Relaxed surfaces of Ti2FePd (Fm-3m)

Miller indices refer to the conventional cell with roughly a = 6.1 Å. A slab's termination, or an adsorbate's site, needn't be the most stable one. Unless it was free, the lattice is the bulk crystal's, which may come from another functional.

A (110) slab (5 Fe, 5 Pd and 10 Ti atoms, net moment 0.7 μB), relaxed in r2SCAN:
20
Lattice="4.3725 0 0 0 6.1836 0 0 0 23.445" pbc="T T F"
Ti 2.186 1.491 7.332
Ti 2.186 4.693 7.332
Pd 0 3.092 7.43
Fe 0 0 7.605
Ti 0 1.543 9.514
Fe 2.186 3.092 9.483
Ti 0 4.641 9.514
Pd 2.186 0 9.619
Fe 0 0 11.722
Ti 2.186 1.559 11.722
Pd 0 3.092 11.722
Ti 2.186 4.625 11.722
Pd 2.186 0 13.826
Ti 0 1.543 13.931
Ti 0 4.641 13.931
Fe 2.186 3.092 13.962
Fe 0 0 15.84
Pd 0 3.092 16.015
Ti 2.186 1.491 16.113
Ti 2.186 4.693 16.113

A (111) slab (6 Fe, 6 Pd and 12 Ti atoms, net moment 1.2 μB), relaxed in r2SCAN:
24
Lattice="4.3725 0 0 0 7.5733 0 0 0 25.4103" pbc="T T F"
Pd 0 2.52 7.632
Ti 2.186 1.138 8.239
Ti 0 5.149 8.29
Fe 2.186 3.777 9.167
Fe 0 0.018 9.263
Ti 2.186 6.307 9.919
Ti 0 2.539 10.068
Pd 2.186 1.265 10.887
Pd 0 5.062 10.911
Ti 2.186 3.807 11.818
Ti 0 7.561 11.819
Fe 0 2.524 12.705
Fe 2.186 6.311 12.705
Ti 2.186 1.242 13.592
Ti 0 5.062 13.591
Pd 2.186 3.784 14.524
Pd 0 7.561 14.5
Ti 0 2.51 15.342
Ti 2.186 6.315 15.491
Fe 0 5.031 16.147
Fe 2.186 1.272 16.243
Ti 0 7.473 17.12
Ti 2.186 3.911 17.172
Pd 0 2.529 17.778

A (331) slab (16 Fe, 16 Pd and 32 Ti atoms, net moment 2.4 μB), relaxed in r2SCAN:
64
Lattice="8.745 0 0 2.1862 9.5296 0 0 0 26.0489" pbc="T T F"
Pd 4.376 2.79 7.549
Ti 6.696 1.53 7.855
Ti 2.044 1.551 7.856
Fe 4.374 0.105 8.324
Fe 8.743 0.032 8.368
Ti 4.368 8.114 8.4
Ti 8.746 8.089 8.394
Pd 2.185 6.559 8.83
Pd 6.554 6.555 8.812
Ti 8.747 4.919 9.013
Ti 4.366 4.994 8.992
Fe 2.19 3.507 9.584
Fe 6.55 3.507 9.572
Ti 8.741 2.067 9.832
Ti 4.371 2.026 9.917
Pd 2.181 0.505 10.291
Pd 6.56 0.49 10.295
Ti 6.557 8.529 10.509
Ti 2.185 8.524 10.562
Fe 4.37 7.039 10.84
Fe 8.745 7.015 10.825
Ti 2.181 5.531 11.185
Ti 6.563 5.523 11.169
Pd 4.366 4.101 11.557
Pd 8.752 4.083 11.595
Ti 2.181 2.527 12.015
Ti 6.564 2.533 11.995
Fe 4.367 0.984 12.367
Fe 8.748 0.993 12.365
Ti 4.365 9.015 12.708
Ti 8.751 9.015 12.714
Pd 6.562 7.534 12.993
Pd 2.183 7.513 13.056
Ti 4.379 6.032 13.341
Ti 8.739 6.031 13.335
Fe 2.191 4.533 13.682
Fe 6.556 4.525 13.684
Ti 4.378 2.99 14.034
Ti 8.74 2.984 14.054
Pd 2.193 1.416 14.492
Pd 6.552 1.435 14.454
Ti 6.564 9.515 14.864
Ti 10.927 9.524 14.88
Fe 4.375 8.008 15.209
Fe 8.745 8.032 15.224
Ti 2.188 6.518 15.54
Ti 6.56 6.522 15.487
Pd 4.377 5.012 15.758
Pd 8.744 5.027 15.754
Ti 2.188 3.491 16.132
Ti 6.563 3.45 16.217
Fe 4.369 2.01 16.465
Fe 8.754 2.01 16.477
Ti 6.556 0.598 17.036
Ti 2.193 0.523 17.057
Pd 2.191 8.492 17.237
Pd 6.56 8.487 17.219
Ti 4.377 6.933 17.649
Fe 2.185 5.412 17.725
Fe 6.561 5.485 17.681
Ti 8.744 6.957 17.655
Ti 4.515 3.966 18.193
Ti 8.608 3.987 18.193
Pd 2.183 2.728 18.5

A (211) slab (9 Fe, 9 Pd and 18 Ti atoms, net moment 1 μB), relaxed in r2SCAN:
36
Lattice="4.3725 0 0 0 10.7103 0 0 0 24.7978" pbc="T T F"
Ti 2.186 0.994 7.438
Ti 2.186 6.355 7.525
Pd 2.186 9.063 7.467
Fe 2.186 3.552 7.64
Pd 0 5.311 8.482
Ti 0 8.075 8.522
Ti 0 2.644 8.611
Fe 0 0.075 8.701
Fe 2.186 7.098 9.831
Ti 2.186 4.426 9.869
Ti 2.186 9.806 9.857
Pd 2.186 1.746 9.969
Ti 0 6.179 11.042
Pd 0 8.871 11.096
Ti 0 0.878 11.171
Fe 0 3.53 11.179
Fe 2.186 0 12.399
Ti 2.186 2.698 12.439
Pd 2.186 5.355 12.399
Ti 2.186 8.012 12.359
Fe 0 7.18 13.619
Ti 0 9.832 13.627
Pd 0 1.839 13.702
Ti 0 4.532 13.756
Pd 2.186 8.964 14.829
Ti 2.186 0.904 14.941
Ti 2.186 6.284 14.929
Fe 2.186 3.613 14.967
Fe 0 10.635 16.097
Ti 0 8.067 16.187
Ti 0 2.635 16.276
Pd 0 5.4 16.316
Fe 2.186 7.158 17.158
Pd 2.186 1.648 17.331
Ti 2.186 4.355 17.273
Ti 2.186 9.716 17.36
